Relaxed surfaces of BiAlTeO6 (P312)

Miller indices refer to the conventional cell with roughly a = 5.1 Å, c = 5.0 Å. A slab's termination, or an adsorbate's site, needn't be the most stable one. Unless it was free, the lattice is the bulk crystal's, which may come from another functional.

A (10-10) slab (3 Al, 3 Bi, 18 O and 3 Te atoms), relaxed in PBEsol with the first 9 atoms held:
27
Lattice="5.0013 0 0 0 5.0907 0 0 0 26.2321" pbc="T T F"
Al 2.501 2.545 11.639
O 1.436 0.965 11.809
O 3.566 4.126 11.809
O 3.566 1.608 12.923
O 1.436 3.483 12.923
Te 2.501 0 13.108
O 1.436 0.643 14.593
Bi 0 2.545 14.578
O 3.566 4.447 14.593
O 3.416 1.479 7.325
O 1.585 3.612 7.325
Al 2.501 0 7.632
O 1.316 0.982 8.578
Te 2.501 2.545 8.636
O 3.686 4.109 8.578
Bi 0 0 10.232
O 3.528 1.86 10.154
O 1.473 3.231 10.154
Al 2.501 0 16.033
O 3.495 1.598 16.202
O 1.507 3.493 16.202
O 1.373 0.899 17.326
O 3.629 4.191 17.326
Te 2.501 2.545 17.607
Bi 0 0 18.755
O 3.63 1.791 18.902
O 1.371 3.3 18.902

A (11-22) slab (6 Al, 6 Bi, 36 O and 6 Te atoms), relaxed in PBEsol:
54
Lattice="7.1364 0 0 0 8.8173 0 0 0 23.9967" pbc="T T F"
O 6.413 8.758 7.006
O 1.501 2.651 7.283
O 5.875 6.273 7.439
O 5.745 2.552 7.465
Te 0.147 1.486 7.703
O 1.583 6.17 7.652
Bi 3.657 0.013 7.767
Al 0.264 7.326 7.784
O 1.481 -0.001 8.024
O 4.173 4.433 8.898
Bi 1.795 4.591 8.975
O 3.94 1.561 9.221
Te 5.407 5.896 9.213
O 3.939 7.281 9.207
Al 5.348 2.944 9.251
O 6.831 1.626 9.538
O 6.584 4.398 9.541
O 6.813 7.251 9.543
O 2.345 8.765 10.848
O 2.122 6.038 10.904
O 2.13 2.689 11.061
O 4.967 2.747 11.113
O 4.939 6.053 11.083
Al 3.551 7.327 11.112
Te 3.536 1.435 11.193
Bi 0.001 8.807 11.24
O 4.763 8.784 11.421
O 0.558 4.375 12.576
Bi 5.32 4.398 12.757
Te 1.785 5.844 12.803
O 0.382 1.644 12.914
Al 1.769 2.918 12.884
O 3.191 7.098 12.936
O 0.353 7.156 12.883
O 3.198 1.629 13.093
O 2.976 4.356 13.149
O 5.644 2.842 14.453
O 5.626 6.035 14.459
O 5.873 8.807 14.456
Al 7.109 7.353 14.746
Te 7.05 1.488 14.783
O 1.382 2.872 14.789
O 1.381 5.97 14.776
Bi 3.526 0.183 15.021
O 1.147 0.025 15.098
O 3.84 4.408 15.972
Al 5.057 2.917 16.213
Bi 1.664 4.421 16.229
O 3.738 1.761 16.344
Te 5.174 5.895 16.294
O 6.712 6.961 16.532
O 6.582 1.864 16.558
O 3.82 7.06 16.714
O 6.044 4.349 16.991

A (2-1-12) slab (6 Al, 6 Bi, 36 O and 6 Te atoms), relaxed in PBEsol:
54
Lattice="7.1364 0 0 0 8.8173 0 0 0 25.8" pbc="T T F"
O 6.99 0.053 7.394
O 1.89 7.136 8.133
O 1.929 1.645 8.295
Bi 3.331 0.16 8.51
Te 0.103 7.441 8.597
Al 0.194 1.377 8.663
O 5.376 7.08 8.692
O 5.379 1.595 8.8
O 4.924 4.388 8.989
O 0.125 2.835 9.811
O 0.115 5.946 9.837
O 0.362 8.803 9.906
Te 5.331 2.966 10.14
Al 5.333 5.824 10.094
Bi 1.832 4.354 10.282
O 3.467 6.058 10.539
O 3.453 2.738 10.644
O 3.3 0.048 10.81
O 5.68 4.439 11.365
O 5.439 7.158 11.578
O 5.442 1.697 11.66
Al 3.586 1.497 12.038
Te 3.564 7.325 11.978
Bi 7.038 0.026 12.168
O 1.694 1.619 12.395
O 1.675 7.183 12.355
O 1.459 4.41 12.537
O 3.862 0.002 13.263
O 3.646 2.775 13.445
O 3.627 6.027 13.405
Bi 5.419 4.435 13.632
Te 1.757 2.917 13.822
Al 1.734 5.906 13.762
O 7.015 6.106 14.14
O 7.018 2.749 14.222
O 6.777 0.031 14.435
O 2.021 4.457 14.99
O 1.867 7.146 15.156
O 1.854 1.649 15.261
Bi 3.488 8.762 15.518
Al 7.124 1.415 15.706
Te 7.126 7.374 15.66
O 4.959 4.394 15.894
O 5.206 1.537 15.963
O 5.196 7.244 15.989
O 0.397 8.797 16.811
O 7.078 6.004 17
O 7.082 2.672 17.108
Al 5.126 5.786 17.137
Te 5.218 3.033 17.203
Bi 1.99 4.569 17.29
O 3.392 6.054 17.505
O 3.43 2.728 17.667
O 5.467 4.461 18.406

A (0001) slab (6 Al, 6 Bi, 36 O and 6 Te atoms), relaxed in PBEsol:
54
Lattice="5.0907 0 0 0 8.8173 0 0 0 29.4638" pbc="T T F"
Bi 0.029 8.788 7.638
O 1.536 2.64 8.626
O 1.523 6.24 8.586
O 4.163 1.561 8.669
O 4.475 4.384 8.67
O 4.096 7.272 8.659
O 1.872 8.797 8.652
Al 0.027 2.979 9.688
Te 0.032 5.821 9.667
Te 2.496 1.523 9.78
Al 2.494 7.314 9.753
O 3.494 6.069 10.733
O 0.901 1.646 10.846
O 3.529 2.786 10.764
O 0.705 4.389 10.813
O 0.93 7.162 10.821
O 3.145 8.811 10.753
Bi 2.544 4.457 12.216
Bi 0.001 8.773 12.249
O 1.895 8.798 13.64
O 4.157 1.658 13.652
O 1.592 2.787 13.665
O 4.458 4.394 13.693
O 1.603 6.062 13.682
O 4.113 7.156 13.669
Te 2.551 1.469 14.709
Al 0.006 2.938 14.723
Al 2.539 7.346 14.741
Te 5.085 5.877 14.755
O 0.943 1.653 15.782
O 3.523 2.747 15.795
O 0.65 4.389 15.824
O 3.479 6.066 15.812
O 0.953 7.195 15.799
O 3.178 8.803 15.771
Bi 0.001 0.048 17.248
Bi 2.544 4.365 17.215
O 1.616 2.753 18.642
O 1.644 6.054 18.618
O 4.142 1.66 18.731
O 4.491 4.403 18.711
O 4.107 7.194 18.7
O 1.841 8.797 18.651
Al 0.051 2.906 19.71
Te 0.049 5.932 19.684
Te 2.514 1.412 19.797
Al 2.518 7.388 19.776
O 3.54 2.863 20.805
O 0.673 4.388 20.812
O 3.473 5.969 20.795
O 1.009 7.049 20.838
O 3.161 8.792 20.793
O 1.022 1.831 20.877
Bi 2.517 4.38 21.826

A (20-21) slab (6 Al, 6 Bi, 36 O and 6 Te atoms), relaxed in PBEsol with the first 21 atoms held:
54
Lattice="5.0907 0 0 2.5453 10.931 0 0 0 27.0939" pbc="T T F"
O 6.671 7.007 11.264
Al 5.091 8.05 11.538
O 1.902 1.307 11.795
O 3.51 8.956 12.123
O 4.153 6.558 12.284
O 3.189 3.256 12.654
Te 2.545 7.457 12.883
O 6.028 8.507 13.143
Bi 5.091 4.576 13.219
O 4.126 0.653 13.281
Al 2.545 1.696 13.555
O 1.902 5.884 13.813
O 0.965 2.601 14.14
O 1.608 0.203 14.301
O 3.189 7.833 14.672
Te 5.091 1.103 14.9
O 3.483 2.152 15.16
Bi 5.091 9.153 15.236
O 4.126 5.229 15.298
Al 2.545 6.272 15.572
O 6.993 10.46 15.83
O 3.981 8.872 7.228
Al 2.498 9.583 7.858
O 6.118 10.562 7.961
O 6.592 8.127 8.23
O 5.657 5.073 8.759
Te 5.05 9.193 8.798
Bi 2.262 6.148 9.188
O 3.482 10.34 9.179
O 1.495 2.53 9.328
Al 5.169 3.668 9.716
O 4.392 7.722 9.812
O 4.187 2.047 10.225
O 3.49 4.393 10.161
O 5.789 9.612 10.586
Te 2.542 2.853 10.84
Bi 5.058 0.038 11.108
O 0.97 3.985 11.315
O 6.022 7.102 16.18
O 1.638 4.723 16.354
O 0.643 1.46 16.702
Te 5.066 5.595 16.962
Bi 2.648 2.852 17.088
O 3.408 6.708 17.237
O 4.12 9.659 17.298
Al 2.601 10.83 17.589
O 4.375 4.042 17.778
O 6.718 9.246 18.071
O 3.596 0.715 18.343
O 5.757 6.142 18.688
Te 5.09 10.152 18.861
Bi 2.278 7.434 18.994
O 0.99 0.199 19.224
O 5.16 8.864 20.155

A (10-11) slab (4 Al, 4 Bi, 24 O and 4 Te atoms), relaxed in PBEsol with the first 15 atoms held:
36
Lattice="5.0907 0 0 2.5453 6.667 0 0 0 26.6257" pbc="T T F"
O 5.734 5.58 10.727
Al 5.091 3.819 11.114
O 4.153 2.171 11.373
Bi 0 0 11.665
O 3.51 4.506 11.946
Te 2.545 2.848 12.216
O 1.902 1.067 12.626
O 6.028 3.769 12.781
O 6.671 6.66 13.844
O 3.189 2.664 14.035
Al 2.545 0.904 14.421
O 4.153 5.923 14.68
Bi 5.091 3.752 14.972
O 0.965 1.591 15.253
Te 2.545 6.599 15.523
O 3.981 5.919 7.34
O 5.641 1.832 7.585
O 6.67 5.188 8.04
Al 5.105 0.196 8.067
Bi 2.236 2.793 8.314
O 3.41 0.796 8.67
Te 5.038 5.73 8.885
O 4.46 3.968 9.349
O 0.921 0.018 9.678
O 1.575 2.89 10.532
O 1.868 4.86 16.016
O 3.451 0.87 16.161
O 4.078 3.743 17.087
O 3.211 6.461 17.354
Al 2.545 4.702 17.803
O 1.633 3.002 18.046
Bi 2.639 0.839 18.204
O 6.058 5.326 18.628
Te 5.002 3.642 18.74
O 4.456 1.911 19.237
O 3.538 4.636 19.406

A (3-1-22) slab (16 Al, 16 Bi, 96 O and 16 Te atoms), relaxed in PBEsol with the first 54 atoms held:
144
Lattice="11.3434 0 0 -0.1591 14.2718 0 0 0 26.399" pbc="T T F"
Te 3.387 1.79 11.353
O 8.826 3.941 11.39
Te 3.308 8.926 11.353
O 8.746 11.077 11.39
O 8.924 6.772 11.55
O 8.844 13.908 11.55
O 11.135 2.361 11.565
O 11.055 9.497 11.565
Bi 0 0 11.815
Bi -0.08 7.136 11.815
O 0.153 4.775 12.045
O 0.074 11.911 12.045
O 2.34 0.344 12.106
O 2.261 7.48 12.106
O 2.413 3.214 12.236
O 2.334 10.35 12.236
Al 7.877 5.346 12.278
Al 7.797 12.481 12.278
Te 10.161 3.555 12.74
Te 10.082 10.691 12.74
O 4.257 5.706 12.777
O 4.177 12.842 12.777
O 4.434 1.401 12.936
O 4.354 8.537 12.936
O 6.566 4.126 12.952
O 6.486 11.262 12.952
Bi 6.774 1.765 13.202
Bi 6.695 8.901 13.202
O 6.927 6.54 13.432
O 6.848 13.676 13.432
O 9.114 2.109 13.492
O 9.035 9.245 13.492
O 9.188 4.979 13.622
O 9.108 12.115 13.622
Al 3.308 7.11 13.664
Al 3.228 14.246 13.664
Te 5.592 5.32 14.126
Te 5.513 12.456 14.126
O 11.111 0.335 14.163
O 11.031 7.471 14.163
O 11.208 3.166 14.323
O 1.997 5.891 14.339
O 11.129 10.302 14.323
O 1.917 13.027 14.339
Bi 2.205 3.53 14.589
Bi 2.125 10.666 14.589
O 2.438 1.169 14.819
O 2.358 8.305 14.819
O 4.545 3.874 14.879
O 4.466 11.01 14.879
O 4.618 6.744 15.009
O 4.539 13.88 15.009
Al 10.161 1.739 15.051
Al 10.082 8.875 15.051
O 11.03 5.924 7.21
O 10.951 13.056 7.205
Al 10.134 6.765 8.43
Al 10.058 13.902 8.424
Te 1.156 5.356 8.46
Te 1.078 12.492 8.457
O 6.551 0.422 8.717
O 6.468 7.557 8.718
O 6.642 3.257 8.839
O 6.57 10.39 8.848
O 8.721 5.731 8.875
O 8.644 12.869 8.873
O 9.288 1.027 9.055
O 9.206 8.161 9.062
Bi 8.658 3.441 9.176
O 0.171 3.94 9.223
Bi 8.587 10.585 9.18
O 0.091 11.077 9.223
O 0.234 6.755 9.513
O 0.158 13.892 9.505
Al 5.844 1.89 9.674
Al 5.764 9.027 9.676
O 2.111 2.166 10.02
Te 7.794 7.091 9.955
O 2.027 9.304 10.025
Te 7.719 14.229 9.954
O 4.476 0.656 10.22
O 2.236 5.018 10.219
O 4.391 7.791 10.218
O 2.159 12.154 10.216
Bi 4.409 5.341 10.562
Bi 4.331 12.481 10.566
O 4.76 3.053 10.709
O 4.678 10.187 10.708
Al 1.152 3.555 10.821
O 6.793 5.701 10.805
Al 1.069 10.698 10.824
O 6.714 12.84 10.802
O 7.22 1.537 10.88
O 7.129 8.661 10.89
O 6.632 2.109 15.43
O 6.52 9.218 15.443
Te 1.019 7.079 15.517
Te 0.945 14.191 15.512
O 8.899 0.494 15.722
O 6.661 4.929 15.682
O 8.805 7.619 15.72
O 6.571 12.064 15.677
Bi 8.951 5.202 15.889
Bi 8.956 12.31 15.999
O 9.118 10.057 16.095
O 9.242 2.938 16.169
O 11.198 12.752 16.18
O -0.031 5.624 16.265
O 0.133 1.37 16.406
Al 5.687 3.436 16.421
O 0.042 8.533 16.387
Al 5.602 10.605 16.423
O 1.801 10.818 16.807
Te 7.889 1.638 16.94
O 4.296 2.229 16.88
O 1.881 3.704 16.869
Te 7.802 8.8 16.928
O 4.239 9.392 16.897
O 2.043 6.685 17.096
O 1.957 13.763 17.062
Bi 4.568 0.034 17.295
Bi 4.529 7.255 17.309
O 6.714 0.23 17.464
O 6.667 7.379 17.507
O 4.697 4.563 17.643
O 4.584 11.737 17.639
O 6.956 3.079 17.711
Al 1.121 5.205 17.75
O 6.88 10.246 17.701
Al 0.736 12.411 17.93
Te 3.144 10.594 18.137
Te 3.297 3.396 18.167
O 10.76 11.161 18.168
O 9.047 1.269 18.415
O 9.026 8.51 18.37
Bi 11.018 9.185 18.503
Bi 11.144 1.371 18.597
O 10.842 4.503 18.602
O -0.127 13.681 18.877
O 2.314 4.738 19.072
O 11.152 5.718 19.06
O 2.136 11.882 19.063
O 3.03 1.935 19.212
O 2.905 9.112 19.17

A (3-1-22) slab (16 Al, 16 Bi, 96 O and 16 Te atoms), relaxed in PBEsol with the first 54 atoms held:
144
Lattice="11.3434 0 0 -0.1591 14.2718 0 0 0 26.399" pbc="T T F"
Te 3.387 1.79 11.353
O 8.826 3.941 11.39
Te 3.308 8.926 11.353
O 8.746 11.077 11.39
O 8.924 6.772 11.55
O 8.844 13.908 11.55
O 11.135 2.361 11.565
O 11.055 9.497 11.565
Bi 0 0 11.815
Bi -0.08 7.136 11.815
O 0.153 4.775 12.045
O 0.074 11.911 12.045
O 2.34 0.344 12.106
O 2.261 7.48 12.106
O 2.413 3.214 12.236
O 2.334 10.35 12.236
Al 7.877 5.346 12.278
Al 7.797 12.481 12.278
Te 10.161 3.555 12.74
Te 10.082 10.691 12.74
O 4.257 5.706 12.777
O 4.177 12.842 12.777
O 4.434 1.401 12.936
O 4.354 8.537 12.936
O 6.566 4.126 12.952
O 6.486 11.262 12.952
Bi 6.774 1.765 13.202
Bi 6.695 8.901 13.202
O 6.927 6.54 13.432
O 6.848 13.676 13.432
O 9.114 2.109 13.492
O 9.035 9.245 13.492
O 9.188 4.979 13.622
O 9.108 12.115 13.622
Al 3.308 7.11 13.664
Al 3.228 14.246 13.664
Te 5.592 5.32 14.126
Te 5.513 12.456 14.126
O 11.111 0.335 14.163
O 11.031 7.471 14.163
O 11.208 3.166 14.323
O 1.997 5.891 14.339
O 11.129 10.302 14.323
O 1.917 13.027 14.339
Bi 2.205 3.53 14.589
Bi 2.125 10.666 14.589
O 2.438 1.169 14.819
O 2.358 8.305 14.819
O 4.545 3.874 14.879
O 4.466 11.01 14.879
O 4.618 6.744 15.009
O 4.539 13.88 15.009
Al 10.161 1.739 15.051
Al 10.082 8.875 15.051
O 11.031 5.923 7.21
O 10.951 13.057 7.204
Al 10.134 6.765 8.429
Al 10.059 13.902 8.424
Te 1.155 5.355 8.461
Te 1.078 12.492 8.458
O 6.552 0.423 8.717
O 6.469 7.557 8.718
O 6.643 3.258 8.841
O 6.569 10.391 8.848
O 8.72 5.731 8.874
O 8.644 12.869 8.873
O 9.289 1.027 9.055
O 9.205 8.161 9.061
Bi 8.659 3.443 9.176
O 0.17 3.939 9.224
Bi 8.586 10.584 9.18
O 0.092 11.077 9.223
O 0.233 6.754 9.512
O 0.158 13.892 9.505
Al 5.844 1.891 9.674
Al 5.764 9.027 9.676
O 2.111 2.165 10.02
Te 7.795 7.091 9.955
O 2.027 9.305 10.025
Te 7.719 14.229 9.954
O 4.477 0.657 10.22
O 2.236 5.018 10.219
O 4.391 7.792 10.218
O 2.159 12.155 10.217
Bi 4.409 5.341 10.563
Bi 4.331 12.481 10.566
O 4.76 3.053 10.709
O 4.678 10.187 10.708
Al 1.153 3.554 10.822
O 6.793 5.701 10.805
Al 1.068 10.699 10.824
O 6.715 12.84 10.802
O 7.221 1.537 10.88
O 7.13 8.662 10.888
O 6.634 2.11 15.429
O 6.522 9.219 15.442
Te 1.02 7.078 15.516
Te 0.945 14.19 15.513
O 8.898 0.492 15.719
O 6.662 4.928 15.681
O 8.806 7.618 15.72
O 6.571 12.063 15.676
Bi 8.953 5.201 15.891
Bi 8.956 12.312 15.997
O 9.118 10.056 16.095
O 9.243 2.937 16.171
O 11.198 12.749 16.18
O -0.028 5.625 16.267
O 0.134 1.368 16.407
Al 5.686 3.437 16.42
O 0.042 8.532 16.387
Al 5.602 10.604 16.422
O 1.801 10.814 16.806
Te 7.89 1.635 16.94
O 4.293 2.23 16.878
O 1.874 3.71 16.875
Te 7.803 8.8 16.928
O 4.239 9.391 16.893
O 2.051 6.69 17.092
O 1.959 13.758 17.06
Bi 4.565 0.037 17.295
Bi 4.528 7.254 17.31
O 6.712 0.229 17.459
O 6.668 7.379 17.505
O 4.696 4.562 17.641
O 4.584 11.735 17.64
O 6.955 3.077 17.71
O 6.879 10.245 17.7
Al 1.126 5.22 17.759
Al 0.735 12.406 17.931
Te 3.147 10.589 18.135
Te 3.293 3.399 18.165
O 10.764 11.151 18.169
O 9.046 1.263 18.413
O 9.025 8.51 18.372
Bi 11.019 9.175 18.503
Bi 11.146 1.365 18.602
O 10.855 4.583 18.65
O -0.121 13.676 18.875
O 2.323 4.745 19.075
O 11.181 5.812 19.063
O 2.135 11.875 19.063
O 3.026 1.938 19.211
O 2.916 9.109 19.171

A (30-32) slab (9 Al, 9 Bi, 54 O and 9 Te atoms), relaxed in PBEsol with the first 33 atoms held:
81
Lattice="5.0907 0 0 0 17.4028 0 0 0 26.9968" pbc="T T F"
Bi 0 0 11.424
Te 2.545 2.9 11.424
Al 2.545 14.502 11.424
O 0.937 3.913 11.804
O 0.643 9.612 11.977
O 1.608 12.934 11.992
O 0.965 15.334 12.11
O 1.902 1.23 12.165
O 1.581 6.953 12.298
Al 0 7.957 12.691
Bi 2.545 10.857 12.691
Te 0 13.758 12.691
O 3.483 14.77 13.071
O 3.189 3.066 13.244
O 4.153 6.388 13.258
O 3.51 8.789 13.377
O 4.447 12.087 13.432
O 4.126 0.407 13.565
Al 2.545 1.411 13.958
Bi 0 4.312 13.958
Te 2.545 7.212 13.958
O 0.937 8.224 14.338
O 0.643 13.923 14.511
O 1.608 17.246 14.525
O 0.965 2.243 14.644
O 1.902 5.542 14.699
O 1.581 11.265 14.832
Te 0 0.667 15.225
Al 0 12.269 15.225
Bi 2.545 15.169 15.225
O 3.483 1.679 15.605
O 3.189 7.378 15.778
O 4.153 10.7 15.792
O 1.438 15.831 7.268
Al 5.045 16.434 7.996
O 3.577 -0.001 8.2
O 4.046 14.944 8.179
O 3.072 11.795 8.347
O 3.972 9.184 8.603
Bi 4.77 12.811 8.875
Te 2.509 15.946 8.861
Al 2.563 10.272 9.118
O 0.581 5.257 9.432
O 1.567 8.608 9.411
O 0.933 17.014 9.409
O 0.876 10.954 9.608
O 1.846 14.361 9.686
O 1.554 2.662 9.827
Bi 2.204 6.361 10.035
Te 5.032 9.328 10.139
Al 0.077 3.73 10.225
O 4.187 2.126 10.73
O 3.46 10.42 10.739
O 3.255 16.144 10.695
O 3.492 4.493 10.836
O 4.47 7.706 10.962
O 4.106 13.453 11.046
O 3.466 13.07 15.932
O 4.024 4.599 16.06
O 4.448 16.472 16.059
Bi 0.083 8.704 16.311
Al 2.529 5.751 16.512
Te 2.512 11.461 16.523
O 0.853 12.551 16.923
O 0.71 0.884 17.061
O 1.61 4.103 17.09
O 1.812 9.837 17.172
O 0.952 6.466 17.26
O 1.606 15.501 17.362
Bi 2.632 2.14 17.603
Te 4.977 4.904 17.654
Al 0.094 16.631 17.811
O 3.513 5.968 18.138
O 4.22 15.002 18.146
O 3.204 11.831 18.303
O 4.516 3.339 18.562
O 3.622 17.367 18.616
Bi 4.847 13.037 18.752
Te 2.571 15.81 18.974
O 1.043 16.799 19.429
O 2.562 14.392 20.118
